Relaxed crystal structures

BaZn2Sn2 (P4/nmm), relaxed in r2SCAN:
{"group": "P4/nmm", "origin": 2, "cell": {"a": 4.764, "c": 11.274}, "sites": [["Ba", "2c", 0.25, 0.25, 0.2421], ["Zn", "2a", 0.75, 0.25, 0], ["Zn", "2c", 0.25, 0.25, 0.6346], ["Sn", "2b", 0.75, 0.25, 0.5], ["Sn", "2c", 0.25, 0.25, 0.8722]]}

KIn3Sn (P4/nmm), relaxed in r2SCAN:
{"group": "P4/nmm", "origin": 2, "cell": {"a": 5.047, "c": 12.154}, "sites": [["K", "2c", 0.25, 0.25, 0.251], ["In", "2a", 0.75, 0.25, 0], ["In", "2c", 0.25, 0.25, 0.6314], ["In", "2b", 0.75, 0.25, 0.5], ["Sn", "2c", 0.25, 0.25, 0.8673]]}

NaCdIn2Sn (P4/nmm), relaxed in r2SCAN:
{"group": "P4/nmm", "origin": 2, "cell": {"a": 4.722, "c": 12.596}, "sites": [["Na", "2c", 0.25, 0.25, 0.2349], ["Cd", "2a", 0.75, 0.25, 0], ["In", "2c", 0.25, 0.25, 0.642], ["In", "2b", 0.75, 0.25, 0.5], ["Sn", "2c", 0.25, 0.25, 0.864]]}

SrAg2Sn2 (P4/nmm), relaxed in r2SCAN:
{"group": "P4/nmm", "origin": 2, "cell": {"a": 4.671, "c": 11.69}, "sites": [["Sr", "2c", 0.25, 0.25, 0.2417], ["Ag", "2a", 0.75, 0.25, 0], ["Ag", "2c", 0.25, 0.25, 0.6389], ["Sn", "2b", 0.75, 0.25, 0.5], ["Sn", "2c", 0.25, 0.25, 0.8703]]}

NaZn2InSn (P4/nmm), relaxed in r2SCAN:
{"group": "P4/nmm", "origin": 2, "cell": {"a": 4.311, "c": 12.321}, "sites": [["Na", "2c", 0.25, 0.25, 0.2516], ["Zn", "2a", 0.75, 0.25, 0], ["In", "2c", 0.25, 0.25, 0.635], ["Zn", "2b", 0.75, 0.25, 0.5], ["Sn", "2c", 0.25, 0.25, 0.8662]]}

KCd2InSn (P4/nmm), relaxed in r2SCAN:
{"group": "P4/nmm", "origin": 2, "cell": {"a": 4.81, "c": 12.51}, "sites": [["K", "2c", 0.25, 0.25, 0.2462], ["Cd", "2a", 0.75, 0.25, 0], ["In", "2c", 0.25, 0.25, 0.6345], ["Cd", "2b", 0.75, 0.25, 0.5], ["Sn", "2c", 0.25, 0.25, 0.865]]}

BaMn2SnSb (P4/nmm), relaxed in r2SCAN:
{"group": "P4/nmm", "origin": 2, "cell": {"a": 4.612, "c": 12.804}, "sites": [["Ba", "2c", 0.25, 0.25, 0.2396], ["Mn", "2a", 0.75, 0.25, 0], ["Sb", "2c", 0.25, 0.25, 0.6186], ["Mn", "2b", 0.75, 0.25, 0.5], ["Sn", "2c", 0.25, 0.25, 0.8861]]}

BaMn2SnBi (P4/nmm), relaxed in r2SCAN:
{"group": "P4/nmm", "origin": 2, "cell": {"a": 4.653, "c": 13.102}, "sites": [["Ba", "2c", 0.25, 0.25, 0.2326], ["Mn", "2a", 0.75, 0.25, 0], ["Bi", "2c", 0.25, 0.25, 0.6245], ["Mn", "2b", 0.75, 0.25, 0.5], ["Sn", "2c", 0.25, 0.25, 0.8903]]}

BaMn2Bi2 (I4/mmm), relaxed in r2SCAN:
{"group": "I4/mmm", "cell": {"a": 4.511, "c": 14.74}, "sites": [["Ba", "2a", 0, 0, 0], ["Mn", "4d", 0, 0.5, 0.25], ["Bi", "4e", 0, 0, 0.367]]}

KCd2TlSn (P4/nmm), relaxed in r2SCAN:
{"group": "P4/nmm", "origin": 2, "cell": {"a": 4.796, "c": 12.93}, "sites": [["K", "2c", 0.25, 0.25, 0.2426], ["Cd", "2a", 0.75, 0.25, 0], ["Tl", "2c", 0.25, 0.25, 0.6386], ["Cd", "2b", 0.75, 0.25, 0.5], ["Sn", "2c", 0.25, 0.25, 0.8686]]}
